Relaxed surfaces of La3Pt2 (R-3)

Miller indices refer to the conventional cell with roughly a = 9.1 Å, c = 17.4 Å. A slab's termination, or an adsorbate's site, needn't be the most stable one. Unless it was free, the lattice is the bulk crystal's, which may come from another functional.

A (0001) slab with CO added as an adsorbate (1 C, 18 La, 1 O and 12 Pt atoms), relaxed in r2SCAN with the first 15 atoms held:
32
Lattice="9.1257 0 0 -4.5629 7.9031 0 0 0 26.1446" pbc="T T F"
La 0 0 6.506
Pt -1.057 2.482 7.437
Pt 2.943 5.747 7.437
Pt -1.885 7.578 7.437
La 5.688 0.528 7.772
La 2.176 2.713 7.772
La 5.825 4.662 7.772
La 0 5.269 8.491
La -1.041 2.078 10.266
La 3.283 5.963 10.266
La -2.243 7.765 10.266
Pt 1.718 3.209 10.539
Pt -2.643 4.811 10.539
Pt 0.925 7.787 10.539
La 4.563 2.634 11.437
La 0.017 5.271 12.208
Pt 7.233 3.057 13.031
Pt 2.876 4.733 13.054
Pt 3.631 0.067 13.226
La 6.797 0.118 13.345
La 1.241 1.938 13.424
La 5.659 5.77 13.435
La 4.371 2.368 15.318
La -1.475 3.178 15.852
La 2.635 5.242 15.874
Pt 6.633 0.217 16.19
Pt 1.378 2.627 16.228
Pt 5.629 5.399 16.243
La -0.825 7.081 16.159
C 2.849 1.386 16.992
La 0.309 0.1 17.289
O 2.557 0.42 17.88

A (0001) slab with CO added as an adsorbate (1 C, 18 La, 1 O and 12 Pt atoms), relaxed in r2SCAN with the first 15 atoms held:
32
Lattice="9.1257 0 0 -4.5629 7.9031 0 0 0 26.1446" pbc="T T F"
La 0 0 6.506
Pt -1.057 2.482 7.437
Pt 2.943 5.747 7.437
Pt -1.885 7.578 7.437
La 5.688 0.528 7.772
La 2.176 2.713 7.772
La 5.825 4.662 7.772
La 0 5.269 8.491
La -1.041 2.078 10.266
La 3.283 5.963 10.266
La -2.243 7.765 10.266
Pt 1.718 3.209 10.539
Pt -2.643 4.811 10.539
Pt 0.925 7.787 10.539
La 4.563 2.634 11.437
La 0 5.247 12.195
Pt 3.64 0.092 13.055
Pt 7.196 3.088 13.087
Pt 2.795 4.704 13.18
La 1.324 1.918 13.347
La 6.764 0.16 13.41
La 5.59 5.867 13.445
La 4.514 2.924 15.196
La -1.178 3.111 15.918
La -0.903 7.619 15.985
La 2.025 5.198 16.051
Pt 1.638 2.052 16.183
Pt 6.611 0.378 16.268
Pt 5.62 5.212 16.359
O -0.393 5.271 16.778
C -1.685 5.578 17.07
La 4.682 7.675 17.209

A (0001) slab (18 La and 12 Pt atoms), relaxed in r2SCAN with the first 15 atoms held:
30
Lattice="9.1257 0 0 -4.5629 7.9031 0 0 0 26.1446" pbc="T T F"
La 0 0 6.506
Pt -1.057 2.482 7.437
Pt 2.943 5.747 7.437
Pt -1.885 7.578 7.437
La 5.688 0.528 7.772
La 2.176 2.713 7.772
La 5.825 4.662 7.772
La 0 5.269 8.491
La -1.041 2.078 10.266
La 3.283 5.963 10.266
La -2.243 7.765 10.266
Pt 1.718 3.209 10.539
Pt -2.643 4.811 10.539
Pt 0.925 7.787 10.539
La 4.563 2.634 11.437
La 0 5.269 12.214
Pt 3.64 0.123 13.105
Pt 7.203 3.092 13.108
Pt 2.848 4.69 13.105
La 6.806 0.135 13.379
La 1.277 1.947 13.38
La 5.61 5.824 13.38
La 4.561 2.631 15.16
La -1.269 3.238 15.874
La 2.396 5.185 15.871
La -1.117 7.379 15.87
Pt 6.454 0.316 16.206
Pt 1.62 2.161 16.211
Pt 5.631 5.424 16.209
La 0.011 0.002 17.14
